Relaxed structures: Pm-3m Sc3InN(100) on P21/c Ag2SiS3(001)

2 cells of Sc3InN(100) on 1 of Ag2SiS3(001), with [01-1] along [100]; the film is strained by +5.0% and +4.6% in the plane and −2.9% along its normal. The learned potential PET-MAD placed the film on the substrate, for up to three pairs of terminations. DFT then relaxed up to 6 Å on each side of the interface, with the rest of the substrate held and the rest of the film rigid, and the same atoms of each slab alone.

The strained slab of Pm-3m Sc3InN(100) alone (6 In, 6 N and 18 Sc atoms), relaxed in r2SCAN+rVV10:
30
Lattice="6.5875 0 0 0 6.6115 0 0 0 24" pbc="T T F"
N 3.652 0.098 6.64
Sc 1.998 1.757 6.586
Sc 5.294 1.75 6.586
N 0.359 3.403 6.64
Sc 2.005 5.061 6.586
Sc 5.296 5.059 6.586
In 0.356 0.1 8.767
Sc 3.648 0.102 8.789
Sc 0.355 3.408 8.789
In 3.65 3.406 8.767
N 3.649 0.101 10.963
Sc 2.003 1.756 10.963
Sc 5.297 1.753 10.962
N 0.355 3.407 10.963
Sc 2.003 5.059 10.962
Sc 5.297 5.061 10.963
In 0.358 0.102 13.07
Sc 3.65 0.102 13.11
Sc 0.356 3.408 13.11
In 3.652 3.408 13.07
N 3.648 0.097 15.262
Sc 2.006 1.754 15.251
Sc 5.295 1.752 15.251
N 0.354 3.403 15.262
Sc 2.002 5.058 15.251
Sc 5.299 5.06 15.251
In 0.355 0.102 17.206
In 3.649 3.408 17.206
Sc 3.649 0.101 17.349
Sc 0.355 3.406 17.349

The interface (16 Ag, 6 In, 6 N, 24 S, 18 Sc and 8 Si atoms), relaxed in r2SCAN+rVV10:
78
Lattice="6.5875 0 0 0 6.6115 0 0 0 48" pbc="T T F"
Ag 4.303 3.221 6.832
S 6.163 1.689 6.993
S 2.569 4.848 6.967
Ag 0.416 3.919 7.834
S 3.099 1.187 8.624
Si 5.276 1.073 8.791
Si 3.235 5.642 8.786
S 5.388 5.536 9.06
Ag 1.721 2.577 10.208
S 2.267 4.996 10.541
S 5.896 2.011 10.562
Ag 0.806 0.223 11.731
Ag 4.195 3.529 11.7
S 2.739 1.676 12.827
S 5.68 5.317 12.879
Ag 3.27 5.88 13.359
S 6.185 2.176 14.319
Si 1.756 2.28 14.578
Si 6.295 4.332 14.616
S 1.866 4.436 14.875
Ag 4.781 0.731 15.836
S 2.371 1.294 16.316
S 5.312 4.935 16.368
Ag 3.855 3.083 17.495
Ag 0.658 6.388 17.464
S 5.789 1.629 18.591
S 2.142 4.6 18.643
Ag 6.32 4.037 19.123
S 2.647 1.13 20.084
Si 4.806 1.026 20.343
Si 2.757 5.585 20.38
S 4.916 5.482 20.64
Ag 1.243 2.574 21.6
S 5.421 2.011 22.08
S 1.774 4.982 22.132
Ag 3.708 3.529 23.228
Ag 0.318 0.223 23.259
S 2.147 1.725 24.3
S 5.414 5.12 24.342
Ag 3.076 6.001 24.687
Si 1.403 2.372 26.157
Si 6.025 4.648 26.341
S 1.679 4.512 26.412
S 5.869 2.431 26.561
Ag 4.393 6.225 27.352
S 2.327 1.101 27.595
Ag 0.275 6.503 28.519
S 3.728 3.467 29.253
Sc 2.044 1.716 30.176
Sc 5.349 1.772 30.279
Sc 2.036 4.994 30.357
Sc 5.292 5.079 30.36
N 3.674 0.053 30.486
N 0.424 3.322 30.474
In 0.394 0.069 32.607
Sc 3.667 0.116 32.577
Sc 0.401 3.351 32.572
In 3.69 3.373 32.697
N 3.685 0.072 34.78
Sc 2.039 1.726 34.78
Sc 5.332 1.723 34.779
N 0.391 3.377 34.78
Sc 2.038 5.029 34.779
Sc 5.333 5.032 34.78
In 0.394 0.073 36.887
Sc 3.686 0.073 36.926
Sc 0.392 3.379 36.926
In 3.688 3.378 36.887
N 3.683 0.068 39.079
Sc 2.041 1.725 39.068
Sc 5.331 1.723 39.068
N 0.39 3.373 39.079
Sc 2.037 5.029 39.068
Sc 5.335 5.031 39.068
In 0.391 0.073 41.023
In 3.685 3.378 41.023
Sc 3.684 0.071 41.166
Sc 0.39 3.377 41.166

The interface (16 Ag, 6 In, 6 N, 24 S, 18 Sc and 8 Si atoms), relaxed in r2SCAN+rVV10:
78
Lattice="6.5875 0 0 0 6.6115 0 0 0 48" pbc="T T F"
Ag 4.303 3.221 6.843
S 6.163 1.689 7.003
S 2.569 4.848 6.977
Ag 0.416 3.919 7.845
S 3.099 1.187 8.634
Si 5.276 1.073 8.801
Si 3.235 5.642 8.796
S 5.388 5.536 9.07
Ag 1.721 2.577 10.218
S 5.896 2.011 10.572
S 2.267 4.996 10.552
Ag 0.806 0.223 11.741
Ag 4.195 3.529 11.71
S 2.739 1.676 12.837
S 5.68 5.317 12.889
Ag 3.27 5.88 13.369
S 6.185 2.176 14.329
Si 1.756 2.28 14.589
Si 6.295 4.332 14.626
S 1.866 4.436 14.886
Ag 4.781 0.731 15.846
S 2.371 1.294 16.326
S 5.312 4.935 16.378
Ag 3.855 3.083 17.505
Ag 0.658 6.388 17.474
S 5.789 1.629 18.602
S 2.142 4.6 18.653
Ag 6.32 4.037 19.133
S 2.647 1.13 20.094
Si 4.806 1.026 20.353
Si 2.757 5.585 20.391
S 4.916 5.482 20.65
Ag 1.243 2.574 21.61
S 5.421 2.011 22.09
S 1.774 4.982 22.142
Ag 3.708 3.529 23.238
Ag 0.318 0.223 23.27
S 2.231 1.681 24.379
S 5.213 5.303 24.4
Ag 2.792 5.869 24.886
S 5.671 2.197 25.929
Si 1.246 2.296 26.121
Si 5.832 4.364 26.158
S 1.401 4.429 26.468
S 1.951 1.145 27.744
S 4.787 5.129 27.809
Ag 4.476 1.308 28.017
Ag 0.161 6.461 29.082
Sc 2.001 1.621 30.323
Sc 5.03 4.65 30.346
In 5.126 1.576 30.634
In 1.869 4.779 30.607
N 1.854 1.511 32.54
N 5.138 4.811 32.548
Sc 0.206 6.461 32.456
Sc 0.204 3.159 32.567
Sc 3.475 3.176 32.589
Sc 3.492 6.465 32.562
Sc 1.833 1.491 34.716
Sc 5.155 4.83 34.718
In 5.147 1.503 34.755
In 1.837 4.827 34.759
N 1.846 1.51 36.902
Sc 0.2 3.164 36.902
Sc 3.494 3.162 36.9
N 5.14 4.816 36.902
Sc 0.2 6.467 36.9
Sc 3.494 6.47 36.902
Sc 1.845 1.508 39.049
Sc 5.138 4.814 39.049
In 5.142 1.512 39.086
In 1.849 4.817 39.086
N 1.847 1.509 41.179
Sc 0.198 3.158 41.214
Sc 3.488 3.154 41.212
N 5.141 4.815 41.179
Sc 0.194 6.459 41.212
Sc 3.492 6.464 41.214

The strained slab of Pm-3m Sc3InN(100) alone (6 In, 6 N and 18 Sc atoms), relaxed in r2SCAN+rVV10:
30
Lattice="6.5875 0 0 0 6.6115 0 0 0 24" pbc="T T F"
Sc 1.85 1.512 6.569
Sc 5.144 4.818 6.569
In 5.144 1.513 6.698
In 1.85 4.818 6.698
N 1.85 1.513 8.672
Sc 0.203 3.166 8.662
Sc 3.497 3.165 8.662
N 5.144 4.819 8.672
Sc 0.203 6.471 8.662
Sc 3.497 6.471 8.662
Sc 1.85 1.513 10.854
In 5.144 1.512 10.881
In 1.85 4.818 10.881
Sc 5.144 4.819 10.854
N 1.85 1.512 13.038
Sc 0.204 3.167 13.038
Sc 3.497 3.164 13.037
N 5.143 4.818 13.038
Sc 0.203 6.47 13.037
Sc 3.498 6.473 13.038
Sc 1.848 1.511 15.185
In 5.146 1.514 15.222
In 1.852 4.82 15.222
Sc 5.142 4.817 15.185
N 1.851 1.512 17.315
Sc 3.492 3.156 17.348
N 5.145 4.817 17.315
Sc 0.198 6.462 17.348
Sc 0.201 3.161 17.35
Sc 3.495 6.467 17.35
